Relaxed point defects in In3GaN4 (P63mc)

Each is one defect in a periodic cell, named by the atoms that it adds and removes. Nearby atoms may have rearranged, and its site needn't be the most stable one. Unless it was free, the lattice is the bulk crystal's, which may come from another functional.

Ga in place of one N atom (Ga13In36N47, charge +4), loosely relaxed in r2SCAN:
96
Lattice="0 0 -11.1805 0 -11.9613 0 -10.3588 -5.9807 0" pbc="T T T"
In -1.845 -12.971 -11.172
In -6.956 -9.858 -11.174
In -5.243 -6.968 -11.173
In -3.495 -3.934 -11.173
In -5.241 -12.95 -11.146
In -8.67 -6.93 -11.144
N -5.146 -10.873 -10.542
N -1.923 -10.907 -10.537
N -8.782 -10.824 -10.537
N -3.465 -8.071 -10.534
N -5.327 -4.9 -10.54
N -1.652 -4.925 -10.535
N -0.061 -2.072 -10.544
N -8.631 -16.659 -10.394
N -7.154 -14.102 -10.395
N -3.553 -13.943 -10.31
N -0.013 -7.967 -10.291
N -6.963 -7.894 -10.309
Ga -8.847 -14.829 -9.392
Ga -3.413 -13.93 -8.375
In -8.65 -10.967 -8.392
In -5.117 -10.899 -8.381
In -1.732 -10.944 -8.392
Ga -6.903 -8.019 -8.375
In -3.524 -8.001 -8.388
In -5.226 -4.957 -8.387
In -1.741 -4.905 -8.388
In -0.025 -2.082 -8.381
In -6.691 -13.917 -8.171
Ga -0.374 -7.76 -8.228
In -8.56 -5.196 -8.169
N -10.292 -15.707 -7.869
N -8.808 -13.129 -7.866
N -4.959 -12.934 -7.662
N -6.897 -9.878 -7.747
N -8.538 -7.186 -7.661
N -5.306 -7.018 -7.731
N -3.486 -3.853 -7.732
N -1.798 -1.047 -7.748
N -6.939 -15.934 -7.542
N -3.402 -9.922 -7.54
N -0.014 -4.057 -7.539
Ga -6.914 -15.946 -5.572
In -8.673 -12.97 -5.615
Ga -3.463 -9.956 -5.591
In -6.905 -9.921 -5.57
In -0.009 -9.926 -5.613
In -5.256 -6.972 -5.551
Ga -0.017 -3.989 -5.591
In -3.499 -3.921 -5.553
In -1.765 -1.02 -5.571
In -5.122 -12.916 -5.484
In -8.641 -7.052 -5.483
In -1.754 -6.963 -5.464
N -8.55 -16.889 -5.008
N -6.915 -14.057 -5.009
N -8.75 -10.907 -5.012
N -1.833 -10.89 -5.011
N -3.484 -8.079 -4.977
N -1.654 -4.904 -4.981
N -5.073 -10.856 -4.919
N -5.314 -4.907 -4.939
N -0.041 -2.143 -4.921
N -0.021 -7.96 -4.803
N -3.456 -13.94 -4.697
N -6.919 -7.977 -4.696
In -8.636 -16.906 -2.823
In -6.942 -13.974 -2.825
Ga -3.49 -13.94 -2.757
In -8.693 -10.891 -2.846
In -1.821 -10.948 -2.845
In -3.503 -7.997 -2.789
Ga -6.937 -7.948 -2.756
Ga -0.042 -7.949 -2.845
In -5.239 -4.949 -2.768
In -1.736 -4.931 -2.791
In -5.197 -10.916 -2.745
In -0.05 -2.006 -2.746
N -8.78 -12.989 -2.246
N -0.049 -9.825 -2.245
N -1.649 -7.025 -2.199
N -5.141 -13.011 -2.125
N -1.879 -12.991 -2.148
N -6.956 -9.819 -2.148
N -8.569 -6.988 -2.124
N -5.312 -7.018 -2.146
N -3.486 -3.851 -2.147
N -6.956 -15.922 -1.941
N -3.477 -9.946 -1.941
N -0.034 -3.983 -1.944
In -8.743 -12.778 -0.144
In -0.213 -9.962 -0.144
In -1.755 -6.961 -0.059
Ga -3.517 -9.962 -0.007
Ga -6.906 -3.988 -0.023
Ga -0.039 -3.938 -0.009

Ga in place of one N atom (Ga13In36N47, charge -2), loosely relaxed in r2SCAN:
96
Lattice="0 0 -11.1805 0 -11.9613 0 -10.3588 -5.9807 0" pbc="T T T"
In -1.686 -7.023 -11.016
N -3.544 -8.142 -10.713
N -6.869 -14.096 -10.579
N -5.099 -10.924 -10.566
N -1.84 -10.901 -10.552
N -8.497 -4.955 -10.582
N -1.625 -4.861 -10.644
N -0.005 -2.1 -10.558
N -8.746 -10.905 -10.542
N -5.289 -4.926 -10.53
N -10.244 -14.024 -10.434
N -3.455 -13.932 -10.343
N -6.937 -7.991 -10.346
Ga -10.109 -14.091 -8.479
In -3.701 -8.07 -8.515
In -6.796 -14.037 -8.412
Ga -3.461 -13.863 -8.398
In -8.735 -10.989 -8.368
In -5.214 -10.966 -8.394
In -1.759 -10.863 -8.375
Ga -6.996 -8.014 -8.399
In -8.519 -5.038 -8.413
In -1.762 -4.737 -8.449
In -0.019 -1.969 -8.391
In -5.151 -5.007 -8.347
N -10.248 -15.944 -7.787
N -8.567 -13.058 -7.787
N -5.063 -12.99 -7.754
N -1.839 -12.959 -7.781
N -6.965 -9.872 -7.783
N -8.555 -7.064 -7.754
Ga -1.625 -7.074 -7.75
N -5.445 -7.063 -7.741
N -3.511 -3.726 -7.733
N -6.865 -4.016 -7.554
N -3.527 -10.007 -7.54
N -0.003 -3.906 -7.522
In -10.352 -15.866 -5.62
In -8.683 -12.998 -5.621
In -5.154 -12.972 -5.601
In -1.76 -12.954 -5.618
In -6.924 -9.931 -5.621
Ga -3.469 -9.939 -5.596
In -8.6 -6.976 -5.601
In -5.175 -7.031 -5.588
Ga -6.887 -3.995 -5.616
In -3.411 -3.952 -5.574
Ga -0.019 -3.967 -5.574
In -1.727 -6.929 -5.312
N -8.517 -16.869 -4.98
N -6.9 -14.086 -4.981
N -8.748 -10.911 -4.994
N -5.097 -10.902 -4.985
N -1.828 -10.882 -5.007
N -5.263 -4.934 -4.991
N 0 -2.078 -4.976
N -3.451 -13.932 -4.753
N -3.502 -8.138 -4.807
N -6.917 -7.977 -4.759
N -1.601 -4.812 -4.772
N -10.316 -13.967 -4.646
In -6.899 -14.001 -2.822
Ga -3.453 -13.944 -2.817
In -8.657 -10.952 -2.832
In -1.748 -10.952 -2.844
In -5.162 -10.944 -2.831
Ga -6.915 -7.978 -2.824
In -8.593 -4.968 -2.822
In -5.204 -4.969 -2.83
In -0.01 -2.024 -2.821
Ga -10.333 -13.965 -2.723
In -3.46 -8.024 -2.655
In -1.694 -4.952 -2.634
N -10.353 -15.863 -2.178
N -8.697 -13.007 -2.171
N -5.077 -13.016 -2.198
N -1.833 -13.018 -2.178
N -6.907 -9.844 -2.179
N -8.533 -7.039 -2.198
N -5.322 -7.022 -2.178
N -3.488 -3.842 -2.157
N -1.601 -7.051 -2.072
N -3.45 -10.039 -1.967
N -6.897 -3.994 -1.966
N -10.303 -9.94 -1.946
In -10.344 -15.975 -0.027
In -8.604 -12.962 -0.022
In -5.145 -12.976 -0.039
In -1.757 -12.966 -0.008
Ga -3.472 -10.02 -0.037
Ga -10.332 -9.946 -0.017
In -6.919 -9.945 -0.008
In -8.613 -7.011 -0.038
In -5.269 -6.974 -0.026
Ga -6.897 -3.998 -0.022
In -3.492 -3.933 -0.002

Ga in place of one N atom (Ga13In36N47, charge +3, atomic moments summing to 0.7 μB), loosely relaxed in r2SCAN:
96
Lattice="0 0 -11.1805 0 -11.9613 0 -10.3588 -5.9807 0" pbc="T T T"
In -8.628 -7.01 -11.176
In -3.483 -3.946 -11.164
N -3.479 -8.074 -10.706
N -8.723 -10.895 -10.552
N -1.829 -10.925 -10.625
N -1.623 -4.933 -10.583
N -8.54 -16.882 -10.536
N -6.892 -14.066 -10.547
N -5.057 -10.883 -10.526
N -5.307 -4.912 -10.536
N -0.013 -2.13 -10.546
N -10.322 -13.961 -10.419
N -3.451 -13.945 -10.337
N -6.913 -7.967 -10.336
Ga -9.913 -14.079 -8.608
In -3.732 -7.808 -8.632
In -1.782 -11.12 -8.523
In -6.796 -13.965 -8.396
In -8.65 -10.93 -8.402
In -5.131 -10.896 -8.373
Ga -6.974 -7.98 -8.403
In -8.587 -5.037 -8.388
In -1.798 -4.99 -8.425
In -5.27 -4.924 -8.376
In -0.044 -2.107 -8.389
Ga -3.451 -1.991 -8.404
N -8.65 -13.003 -7.756
N -6.894 -9.835 -7.754
N -8.595 -7.077 -7.755
N -3.508 -3.851 -7.752
N -5.021 -12.954 -7.746
N -0.103 -9.796 -7.744
N -5.419 -6.986 -7.721
N -1.834 -1.104 -7.735
N -3.286 -9.793 -7.555
N -6.976 -15.913 -7.538
N -0.061 -4.096 -7.549
Ga -1.69 -8.592 -7.209
In -8.626 -12.977 -5.575
In -5.14 -12.983 -5.578
In -6.916 -9.934 -5.585
In -8.604 -7.033 -5.587
In -5.227 -6.986 -5.556
Ga -6.897 -3.984 -5.593
Ga -0.002 -4.007 -5.598
In -3.466 -3.94 -5.589
In -1.75 -1.029 -5.568
In -10.282 -15.974 -5.451
Ga -3.475 -9.98 -5.521
In -1.695 -6.951 -5.133
N -6.889 -14.084 -4.966
N -8.742 -10.914 -4.979
N -5.078 -10.905 -4.992
N -1.823 -10.897 -4.985
N -8.481 -4.967 -4.954
N -5.283 -4.915 -4.974
N 0.001 -2.139 -4.982
N -3.49 -8.108 -4.906
N -1.632 -4.881 -4.921
N -10.277 -13.985 -4.701
N -6.911 -7.989 -4.746
N -3.451 -1.992 -4.743
In -6.884 -13.996 -2.797
Ga -3.458 -13.948 -2.805
In -5.165 -10.957 -2.807
In -1.758 -10.964 -2.796
In -8.654 -10.939 -2.806
In -10.346 -8.017 -2.81
Ga -6.922 -7.983 -2.81
In -8.569 -4.999 -2.775
In -5.21 -4.942 -2.808
Ga -10.3 -13.973 -2.749
In -3.503 -8.029 -2.711
In -1.708 -4.896 -2.722
N -1.612 -7.037 -2.25
N -10.346 -15.852 -2.202
N -8.706 -13.009 -2.182
N -5.069 -13.012 -2.169
N -6.898 -9.847 -2.173
N -8.53 -7.056 -2.159
N -5.315 -7.016 -2.209
N -1.822 -1.071 -2.208
N -3.474 -3.847 -2.147
N -3.456 -10.001 -1.967
N -6.907 -15.946 -1.939
N -10.336 -9.965 -1.941
In -10.352 -15.956 -0.059
In -1.684 -6.979 -0.063
In -5.292 -6.939 -0.075
In -1.755 -1.063 -0.059
Ga -6.913 -15.933 -0.002
In -5.136 -12.957 -0.007
In -8.594 -12.931 -0.049
Ga -10.338 -9.968 -0.005
Ga -3.46 -9.992 -0.039
In -6.893 -9.922 -0.008

Ga in place of one N atom (Ga13In36N47, charge -1, atomic moments summing to 0.7 μB), loosely relaxed in r2SCAN:
96
Lattice="0 0 -11.1805 0 -11.9613 0 -10.3588 -5.9807 0" pbc="T T T"
In -1.678 -7.012 -11.049
N -3.528 -8.13 -10.73
N -6.872 -14.091 -10.569
N -5.091 -10.916 -10.564
N -1.841 -10.901 -10.553
N -8.499 -4.953 -10.58
N -1.625 -4.863 -10.635
N -0.003 -2.1 -10.552
N -8.741 -10.904 -10.541
N -5.289 -4.923 -10.531
N -10.255 -14.021 -10.424
N -3.457 -13.93 -10.343
N -6.925 -7.988 -10.348
In -3.718 -8.081 -8.572
Ga -10.121 -14.157 -8.486
In -6.821 -14.028 -8.404
Ga -3.473 -13.862 -8.399
In -8.73 -10.987 -8.372
In -5.205 -10.958 -8.393
In -1.759 -10.885 -8.379
Ga -6.981 -8.017 -8.401
In -8.516 -5.059 -8.414
In -5.168 -4.99 -8.351
In -1.81 -4.741 -8.449
In -0.023 -1.988 -8.385
N -10.25 -15.98 -7.778
N -8.627 -13.069 -7.783
N -5.078 -12.98 -7.755
N -1.844 -12.97 -7.778
N -6.96 -9.875 -7.782
N -8.548 -7.086 -7.752
N -5.413 -7.055 -7.746
Ga -1.623 -7.091 -7.712
N -3.535 -3.717 -7.725
N -6.882 -4.01 -7.55
N -3.509 -9.975 -7.55
N -0.027 -3.942 -7.531
In -10.347 -15.875 -5.611
In -8.68 -12.998 -5.609
In -5.151 -12.967 -5.598
In -1.759 -12.954 -5.614
In -6.922 -9.931 -5.617
Ga -3.461 -9.93 -5.596
In -8.595 -6.977 -5.596
In -5.174 -7.022 -5.583
Ga -6.89 -3.993 -5.611
Ga -0.021 -3.97 -5.576
In -3.417 -3.945 -5.567
In -1.703 -6.921 -5.271
N -8.514 -16.872 -4.973
N -6.897 -14.081 -4.982
N -8.748 -10.91 -4.996
N -5.088 -10.894 -4.991
N -1.828 -10.88 -5.008
N -10.356 -8.062 -4.983
N -5.265 -4.929 -4.99
N -3.451 -13.926 -4.751
N -3.489 -8.123 -4.822
N -6.91 -7.977 -4.762
N -1.605 -4.804 -4.773
N -10.304 -13.977 -4.639
In -6.897 -13.998 -2.819
Ga -3.451 -13.939 -2.816
In -8.657 -10.95 -2.828
In -1.746 -10.953 -2.844
In -5.158 -10.943 -2.834
Ga -6.912 -7.978 -2.826
In -8.588 -4.97 -2.815
In -5.204 -4.962 -2.829
In -0.006 -2.024 -2.824
Ga -10.323 -13.969 -2.719
In -3.457 -8.021 -2.664
In -1.692 -4.938 -2.635
N -10.351 -15.865 -2.175
N -8.695 -13.005 -2.165
N -5.076 -13.012 -2.196
N -6.904 -9.845 -2.183
N -8.529 -7.042 -2.196
N -5.316 -7.021 -2.188
N -3.487 -3.837 -2.156
N -1.828 -1.057 -2.179
N -1.595 -7.045 -2.09
N -3.447 -10.032 -1.976
N -6.896 -3.991 -1.962
N -10.301 -9.938 -1.941
In -10.346 -15.978 -0.029
In -8.606 -12.962 -0.017
In -5.147 -12.971 -0.036
In -1.755 -12.969 -0.009
Ga -3.467 -10.02 -0.049
Ga -10.33 -9.944 -0.012
In -6.915 -9.943 -0.013
In -8.611 -7.013 -0.035
In -5.271 -6.963 -0.042
Ga -6.899 -3.993 -0.019
In -3.494 -3.928 -0.004

In in place of one N atom (Ga12In37N47, charge +2), loosely relaxed in r2SCAN:
96
Lattice="0 0 -11.1805 0 -11.9613 0 -10.3588 -5.9807 0" pbc="T T T"
Ga -10.336 -9.962 -11.165
In -3.493 -3.938 -11.136
N -3.509 -8.089 -10.829
N -6.885 -14.08 -10.55
N -1.848 -10.92 -10.589
N -8.515 -4.945 -10.562
N -1.623 -4.935 -10.623
N -8.729 -10.896 -10.538
N -5.069 -10.891 -10.549
N -5.31 -4.916 -10.537
N -0.023 -2.128 -10.536
N -10.322 -13.979 -10.399
N -3.456 -13.935 -10.337
N -6.922 -7.982 -10.349
In -3.84 -7.807 -8.757
Ga -9.885 -14.175 -8.577
In -1.766 -11.008 -8.451
In -6.773 -13.988 -8.397
Ga -3.448 -13.928 -8.402
In -8.698 -10.953 -8.385
In -5.142 -10.886 -8.389
Ga -7.017 -8.013 -8.407
In -8.545 -5.096 -8.408
In -1.878 -5.109 -8.433
In -5.244 -4.937 -8.367
In -0.093 -2.128 -8.376
N -10.318 -15.906 -7.791
N -8.623 -13.034 -7.772
N -5.023 -12.939 -7.755
N -6.932 -9.866 -7.77
N -8.625 -7.131 -7.763
N -3.503 -3.82 -7.758
N -1.848 -13.015 -7.748
N -5.486 -7 -7.734
N -3.361 -9.744 -7.591
N -0.131 -4.133 -7.554
N -6.951 -15.934 -7.545
In -1.742 -8.095 -7.131
In -10.284 -15.957 -5.552
In -8.622 -12.996 -5.593
In -5.127 -12.976 -5.594
Ga -3.456 -9.966 -5.574
In -6.922 -9.941 -5.607
In -8.596 -7.026 -5.604
In -5.208 -7.001 -5.581
Ga -6.892 -3.993 -5.605
Ga -0.017 -4.014 -5.601
In -3.445 -3.941 -5.599
In -1.746 -1.025 -5.588
N -6.87 -14.086 -4.976
N -8.748 -10.927 -4.988
N -5.067 -10.89 -5.016
N -1.813 -10.892 -5.012
N -10.35 -8.117 -4.997
N -8.485 -4.962 -4.963
N -5.269 -4.924 -4.994
N -3.437 -8.083 -4.925
N -6.902 -7.996 -4.761
N -1.628 -4.815 -4.817
N -3.444 -13.948 -4.745
In -1.607 -6.895 -4.713
N -10.197 -14.033 -4.622
In -6.874 -13.998 -2.808
Ga -3.458 -13.931 -2.809
In -8.655 -10.951 -2.813
In -5.169 -10.964 -2.839
In -1.738 -10.969 -2.832
In -10.343 -8.006 -2.829
Ga -6.934 -7.991 -2.829
In -8.57 -5 -2.793
In -5.209 -4.934 -2.836
Ga -10.217 -14.03 -2.683
In -3.539 -8.057 -2.681
In -1.713 -4.801 -2.616
N -1.595 -7.031 -2.3
N -10.34 -15.887 -2.151
N -5.07 -13.005 -2.179
N -6.896 -9.852 -2.187
N -8.528 -7.056 -2.171
N -5.333 -7.008 -2.239
N -1.816 -1.071 -2.199
N -8.672 -13.004 -2.136
N -3.511 -3.818 -2.12
N -3.448 -10.036 -2.001
N -6.903 -3.987 -1.957
N -10.293 -9.937 -1.922
Ga -3.463 -10.022 -0.071
In -1.682 -6.994 -0.055
In -5.332 -6.925 -0.109
In -10.355 -15.99 -0.013
Ga -6.913 -15.942 -0.018
In -5.14 -12.961 -0.016
In -8.592 -12.936 -0.006
In -6.902 -9.936 -0.017
In -8.64 -7.025 -0.008
In -1.757 -1.042 -0.037

In in place of one N atom (Ga12In37N47, charge +4), loosely relaxed in r2SCAN:
96
Lattice="0 0 -11.1805 0 -11.9613 0 -10.3588 -5.9807 0" pbc="T T T"
In -6.904 -9.946 -11.171
In -8.63 -6.99 -11.168
In -3.454 -3.966 -11.17
In -1.732 -1.011 -11.167
N -8.557 -16.831 -10.567
N -6.889 -14.078 -10.572
N -5.07 -10.909 -10.558
N -1.801 -10.851 -10.567
N -3.47 -8.096 -10.572
N -5.289 -4.93 -10.558
N -8.804 -11.05 -10.514
N -1.555 -5.071 -10.513
N -0.001 -2.152 -10.545
N -6.939 -7.993 -10.336
N -3.423 -2.015 -10.336
In 0.001 -6.902 -9.603
In -6.926 -13.974 -8.398
Ga -3.471 -13.922 -8.399
In -5.118 -10.931 -8.397
In -1.757 -10.95 -8.386
In -3.432 -7.993 -8.398
Ga -6.888 -7.94 -8.399
In -8.6 -4.968 -8.385
In -5.239 -4.952 -8.397
In 0 -1.982 -8.384
In -8.585 -10.817 -8.294
In -1.772 -4.836 -8.293
N -8.831 -13.006 -7.82
N -5.099 -12.998 -7.79
N -1.847 -13.014 -7.761
N -8.511 -7.032 -7.761
N -5.259 -7.018 -7.79
N -1.527 -7.025 -7.819
N -6.84 -9.803 -7.749
N -3.517 -3.822 -7.748
N -6.928 -15.925 -7.559
N 0.001 -9.985 -7.603
N -10.357 -9.937 -7.561
N -3.429 -9.944 -7.559
Ga -0.001 -8.145 -7.254
In -5.109 -12.94 -5.626
Ga -3.453 -9.972 -5.621
In -6.844 -9.885 -5.582
In -8.585 -7.017 -5.59
In -5.251 -6.96 -5.626
Ga -6.905 -3.992 -5.621
In -3.515 -3.904 -5.581
Ga 0.001 -3.93 -5.619
In -1.775 -1.037 -5.589
In -8.536 -12.872 -5.479
In -1.824 -6.891 -5.479
In 0 -10.195 -5.403
N -0.001 -8.001 -5.067
N -6.863 -14.071 -5.037
N -5.061 -10.892 -4.962
N -8.725 -10.828 -5.018
N -3.497 -8.09 -5.037
N -5.298 -4.911 -4.962
N -1.634 -4.846 -5.018
N -0.001 -2.091 -4.959
N -1.898 -10.939 -4.912
N -8.461 -4.958 -4.912
N -3.466 -13.94 -4.721
N -6.895 -7.959 -4.722
Ga 0 -7.985 -2.969
In -6.802 -14.037 -2.895
In -8.66 -10.855 -2.858
In -3.556 -8.057 -2.895
In -1.698 -4.874 -2.858
Ga -3.444 -13.942 -2.782
In -5.161 -10.959 -2.795
In -1.8 -10.967 -2.756
Ga -6.915 -7.961 -2.782
In -8.557 -4.986 -2.756
In -5.197 -4.978 -2.795
In 0 -1.997 -2.789
N -8.715 -13.012 -2.433
N -1.642 -7.031 -2.432
N 0.001 -9.806 -2.252
N -5.067 -13.017 -2.16
N -6.91 -9.846 -2.15
N -5.291 -7.036 -2.16
N -8.53 -7.04 -2.142
N -3.448 -3.866 -2.149
N -1.829 -1.06 -2.141
N -6.885 -15.932 -1.95
N -3.472 -9.952 -1.95
N 0.001 -3.983 -1.955
In -8.405 -12.986 -0.351
In -1.952 -7.005 -0.351
In 0 -9.899 -0.069
In -5.096 -12.978 0
Ga -3.469 -9.972 -0.019
In -5.264 -6.997 0
Ga -6.888 -3.991 -0.019
Ga 0.001 -3.99 -0.027

In in place of one N atom (Ga12In37N47, charge -2), loosely relaxed in r2SCAN:
96
Lattice="0 0 -11.1805 0 -11.9613 0 -10.3588 -5.9807 0" pbc="T T T"
In -1.687 -7.027 -11.039
N -3.559 -8.144 -10.781
N -1.627 -4.857 -10.673
N -6.865 -14.098 -10.579
N -5.097 -10.923 -10.56
N -1.843 -10.905 -10.554
N -8.493 -4.962 -10.584
N -8.742 -10.904 -10.539
N -5.298 -4.922 -10.529
N -0.007 -2.101 -10.548
N -10.241 -14.027 -10.45
N -3.455 -13.928 -10.342
N -6.937 -7.996 -10.346
In -3.801 -8.087 -8.613
Ga -10.054 -14.142 -8.504
In -1.803 -4.633 -8.51
In -6.778 -14.044 -8.415
Ga -3.47 -13.838 -8.398
In -8.736 -10.993 -8.371
In -5.214 -10.964 -8.387
In -1.758 -10.864 -8.381
Ga -7.016 -8.023 -8.399
In -8.499 -5.06 -8.419
In -0.023 -1.965 -8.381
In -5.151 -5.01 -8.345
N -10.231 -15.976 -7.798
N -8.553 -13.067 -7.8
N -5.066 -12.975 -7.752
N -1.844 -12.954 -7.779
N -6.971 -9.876 -7.782
N -8.562 -7.078 -7.75
N -5.475 -7.063 -7.744
N -3.539 -3.692 -7.73
In -1.674 -7.062 -7.643
N -6.864 -4.018 -7.554
N -3.518 -9.972 -7.55
N -0.024 -3.926 -7.528
In -10.34 -15.874 -5.627
In -8.677 -13.006 -5.629
In -5.15 -12.978 -5.6
In -1.76 -12.954 -5.616
In -6.924 -9.936 -5.62
Ga -3.465 -9.932 -5.593
In -8.591 -6.979 -5.599
In -5.158 -7.037 -5.593
Ga -6.882 -3.999 -5.617
In -3.398 -3.959 -5.575
Ga -0.021 -3.972 -5.569
In -1.704 -6.92 -5.096
N -6.895 -14.092 -4.985
N -8.749 -10.919 -5.001
N -5.091 -10.905 -4.999
N -1.822 -10.878 -5.017
N -10.353 -8.059 -4.989
N -8.508 -4.914 -4.981
N -5.255 -4.938 -5.003
N -3.448 -13.934 -4.755
N -3.508 -8.15 -4.775
N -6.908 -7.981 -4.766
N -1.593 -4.776 -4.724
N -10.271 -13.996 -4.613
In -1.742 -10.957 -2.854
In -6.895 -13.998 -2.827
Ga -3.453 -13.94 -2.821
In -8.651 -10.953 -2.836
In -5.162 -10.952 -2.847
Ga -6.917 -7.981 -2.833
In -8.59 -4.973 -2.824
In -5.209 -4.962 -2.846
In -0.004 -2.022 -2.834
Ga -10.3 -13.985 -2.695
In -3.486 -8.04 -2.615
In -1.691 -4.91 -2.587
N -10.35 -15.876 -2.168
N -8.685 -13.002 -2.161
N -5.076 -13.016 -2.199
N -6.9 -9.844 -2.186
N -8.53 -7.042 -2.201
N -5.336 -7.011 -2.19
N -3.503 -3.832 -2.154
N -1.829 -1.061 -2.184
N -1.595 -7.048 -2.113
N -3.448 -10.062 -1.974
N -6.899 -3.991 -1.97
N -10.28 -9.928 -1.937
Ga -3.472 -10.041 -0.051
In -5.297 -6.953 -0.051
In -10.343 -15.99 -0.025
In -8.593 -12.958 -0.02
In -5.146 -12.972 -0.042
In -1.756 -12.97 -0.017
Ga -10.315 -9.938 -0.016
In -6.914 -9.946 -0.017
In -8.616 -7.018 -0.043
Ga -6.903 -3.995 -0.027
In -3.517 -3.924 -0.011

In in place of one N atom (Ga12In37N47, charge +3, atomic moments summing to 0.7 μB), loosely relaxed in r2SCAN:
96
Lattice="0 0 -11.1805 0 -11.9613 0 -10.3588 -5.9807 0" pbc="T T T"
Ga -10.324 -9.964 -11.155
In -8.628 -7.016 -11.177
In -3.49 -3.942 -11.127
N -3.499 -8.093 -10.808
N -6.888 -14.077 -10.552
N -1.837 -10.923 -10.598
N -1.62 -4.943 -10.586
N -8.717 -10.902 -10.542
N -5.061 -10.89 -10.541
N -8.527 -4.932 -10.55
N -5.31 -4.92 -10.536
N -0.01 -2.128 -10.531
N -10.323 -13.972 -10.427
N -3.45 -13.938 -10.33
N -6.898 -7.973 -10.343
In -3.984 -8.015 -8.783
Ga -9.897 -14.132 -8.609
In -1.768 -11.028 -8.466
In -6.791 -13.997 -8.399
In -5.161 -10.952 -8.38
In -8.671 -10.946 -8.392
Ga -7.026 -7.993 -8.403
In -8.578 -5.048 -8.397
In -5.245 -4.951 -8.374
In -1.794 -5.038 -8.405
In -0.07 -2.099 -8.375
Ga -3.44 -1.986 -8.399
N -8.638 -13.023 -7.77
N -6.912 -9.852 -7.769
N -0.034 -9.832 -7.76
N -8.616 -7.086 -7.757
N -3.488 -3.857 -7.758
N -5.028 -12.985 -7.74
N -5.456 -7.008 -7.728
N -1.844 -1.064 -7.742
N -3.369 -9.8 -7.582
N -6.951 -15.941 -7.544
N -0.072 -4.091 -7.539
In -1.806 -8.11 -7.145
In -8.621 -12.989 -5.591
In -5.137 -12.985 -5.577
Ga -10.353 -9.971 -5.589
Ga -3.464 -10.003 -5.563
In -6.92 -9.939 -5.603
In -8.588 -7.017 -5.594
In -5.2 -6.999 -5.571
Ga -6.893 -3.992 -5.603
In -3.455 -3.934 -5.594
In -1.743 -1.037 -5.578
In -10.293 -15.975 -5.529
N -6.883 -14.091 -4.971
N -8.743 -10.924 -4.981
N -5.076 -10.898 -5.005
N -1.819 -10.904 -5.009
N -10.338 -8.103 -4.98
N -3.401 -8.091 -4.981
N -8.485 -4.955 -4.961
N -5.27 -4.925 -4.993
N -6.894 -7.994 -4.762
N -1.621 -4.779 -4.821
N -10.254 -14.012 -4.693
N -3.448 -13.947 -4.737
In -1.626 -6.843 -4.724
In -6.873 -14.003 -2.804
Ga -3.458 -13.933 -2.8
In -5.176 -10.969 -2.828
In -1.74 -10.983 -2.83
In -8.652 -10.946 -2.81
In -10.332 -8.002 -2.812
Ga -6.93 -7.991 -2.829
In -8.565 -5 -2.791
In -5.206 -4.931 -2.833
Ga -10.237 -14.023 -2.724
In -3.526 -8.065 -2.707
In -1.712 -4.784 -2.616
N -5.315 -7.015 -2.261
N -1.603 -7.023 -2.31
N -10.343 -15.877 -2.182
N -8.686 -13.012 -2.168
N -5.071 -13.009 -2.172
N -6.896 -9.849 -2.181
N -8.516 -7.051 -2.16
N -1.814 -1.077 -2.193
N -3.511 -3.819 -2.108
N -3.447 -10.035 -2.006
N -6.901 -3.991 -1.95
N -10.293 -9.939 -1.908
Ga -3.453 -10.036 -0.08
In -1.682 -6.988 -0.062
In -5.32 -6.914 -0.136
In -10.355 -15.98 -0.04
Ga -6.913 -15.939 -0.013
In -5.136 -12.967 -0.013
In -8.589 -12.937 -0.034
In -6.896 -9.931 -0.015
In -1.749 -1.051 -0.034
